Relaxed structures: YCu4Ga

In YCu4Ga, every Y atom was replaced by Sc, La or Lu. Each began in the structure of YCu4Ga, and the atoms and the lattice relaxed within its symmetry.

YCu4Ga (Cmmm), relaxed in LDA (VASP):
{"group": "Cmmm", "cell": {"a": 4.946, "b": 8.547, "c": 4.048}, "sites": [["Cu", "4f", 0.25, 0.25, 0.5], ["Cu", "4i", 0, 0.3304, 0], ["Ga", "2c", 0, 0.5, 0.5], ["Y", "2a", 0, 0, 0]]}

YCu4Ga (Cmmm), relaxed in r2SCAN+SOC (our DFT code):
{"group": "Cmmm", "cell": {"a": 5.036, "b": 8.702, "c": 4.103}, "sites": [["Cu", "4f", 0.25, 0.25, 0.5], ["Cu", "4i", 0, 0.3307, 0], ["Ga", "2c", 0, 0.5, 0.5], ["Y", "2a", 0, 0, 0]]}

ScCu4Ga (Cmmm), relaxed in PBEsol (our DFT code):
{"group": "Cmmm", "cell": {"a": 4.86, "b": 8.404, "c": 4.081}, "sites": [["Cu", "4f", 0.25, 0.25, 0.5], ["Cu", "4i", 0, 0.33, 0], ["Ga", "2c", 0, 0.5, 0.5], ["Sc", "2a", 0, 0, 0]]}

ScCu4Ga (Cmmm), relaxed in LDA (VASP):
{"group": "Cmmm", "cell": {"a": 4.804, "b": 8.319, "c": 4.042}, "sites": [["Cu", "4f", 0.25, 0.25, 0.5], ["Cu", "4i", 0, 0.33, 0], ["Ga", "2c", 0, 0.5, 0.5], ["Sc", "2a", 0, 0, 0]]}

ScCu4Ga (Cmmm), relaxed in r2SCAN+SOC (our DFT code):
{"group": "Cmmm", "cell": {"a": 4.882, "b": 8.453, "c": 4.096}, "sites": [["Cu", "4f", 0.25, 0.25, 0.5], ["Cu", "4i", 0, 0.3301, 0], ["Ga", "2c", 0, 0.5, 0.5], ["Sc", "2a", 0, 0, 0]]}

LaCu4Ga (Cmmm), relaxed in PBEsol (our DFT code):
{"group": "Cmmm", "cell": {"a": 5.162, "b": 8.877, "c": 4.116}, "sites": [["Cu", "4f", 0.25, 0.25, 0.5], ["Cu", "4i", 0, 0.3306, 0], ["Ga", "2c", 0, 0.5, 0.5], ["La", "2a", 0, 0, 0]]}

LaCu4Ga (Cmmm), relaxed in LDA (VASP):
{"group": "Cmmm", "cell": {"a": 5.113, "b": 8.785, "c": 4.073}, "sites": [["Cu", "4f", 0.25, 0.25, 0.5], ["Cu", "4i", 0, 0.3305, 0], ["Ga", "2c", 0, 0.5, 0.5], ["La", "2a", 0, 0, 0]]}

LaCu4Ga (Cmmm), relaxed in r2SCAN+SOC (our DFT code):
{"group": "Cmmm", "cell": {"a": 5.212, "b": 8.94, "c": 4.147}, "sites": [["Cu", "4f", 0.25, 0.25, 0.5], ["Cu", "4i", 0, 0.3311, 0], ["Ga", "2c", 0, 0.5, 0.5], ["La", "2a", 0, 0, 0]]}

LuCu4Ga (Cmmm), relaxed in PBEsol (our DFT code):
{"group": "Cmmm", "cell": {"a": 4.946, "b": 8.545, "c": 4.076}, "sites": [["Cu", "4f", 0.25, 0.25, 0.5], ["Cu", "4i", 0, 0.3306, 0], ["Ga", "2c", 0, 0.5, 0.5], ["Lu", "2a", 0, 0, 0]]}

LuCu4Ga (Cmmm), relaxed in LDA (VASP):
{"group": "Cmmm", "cell": {"a": 4.887, "b": 8.455, "c": 4.039}, "sites": [["Cu", "4f", 0.25, 0.25, 0.5], ["Cu", "4i", 0, 0.3304, 0], ["Ga", "2c", 0, 0.5, 0.5], ["Lu", "2a", 0, 0, 0]]}

LuCu4Ga (Cmmm), relaxed in r2SCAN+SOC (our DFT code):
{"group": "Cmmm", "cell": {"a": 4.966, "b": 8.589, "c": 4.092}, "sites": [["Cu", "4f", 0.25, 0.25, 0.5], ["Cu", "4i", 0, 0.3307, 0], ["Ga", "2c", 0, 0.5, 0.5], ["Lu", "2a", 0, 0, 0]]}

ScCu4Ga (Cmmm), held on the lattice of YCu4Ga, relaxed in r2SCAN (our DFT code):
{"group": "Cmmm", "cell": {"a": 5.037, "b": 8.702, "c": 4.102}, "sites": [["Cu", "4f", 0.25, 0.25, 0.5], ["Cu", "4i", 0, 0.3303, 0], ["Ga", "2c", 0, 0.5, 0.5], ["Sc", "2a", 0, 0, 0]]}

ScCu4Ga (Cmmm), held on the lattice of YCu4Ga, relaxed in PBEsol (our DFT code):
{"group": "Cmmm", "cell": {"a": 5.003, "b": 8.639, "c": 4.085}, "sites": [["Cu", "4f", 0.25, 0.25, 0.5], ["Cu", "4i", 0, 0.3301, 0], ["Ga", "2c", 0, 0.5, 0.5], ["Sc", "2a", 0, 0, 0]]}

ScCu4Ga (Cmmm), held on the lattice of YCu4Ga, relaxed in LDA (VASP):
{"group": "Cmmm", "cell": {"a": 4.946, "b": 8.547, "c": 4.048}, "sites": [["Cu", "4f", 0.25, 0.25, 0.5], ["Cu", "4i", 0, 0.3299, 0], ["Ga", "2c", 0, 0.5, 0.5], ["Sc", "2a", 0, 0, 0]]}

ScCu4Ga (Cmmm), held on the lattice of YCu4Ga, relaxed in r2SCAN+SOC (our DFT code):
{"group": "Cmmm", "cell": {"a": 5.035, "b": 8.702, "c": 4.103}, "sites": [["Cu", "4f", 0.25, 0.25, 0.5], ["Cu", "4i", 0, 0.3302, 0], ["Ga", "2c", 0, 0.5, 0.5], ["Sc", "2a", 0, 0, 0]]}
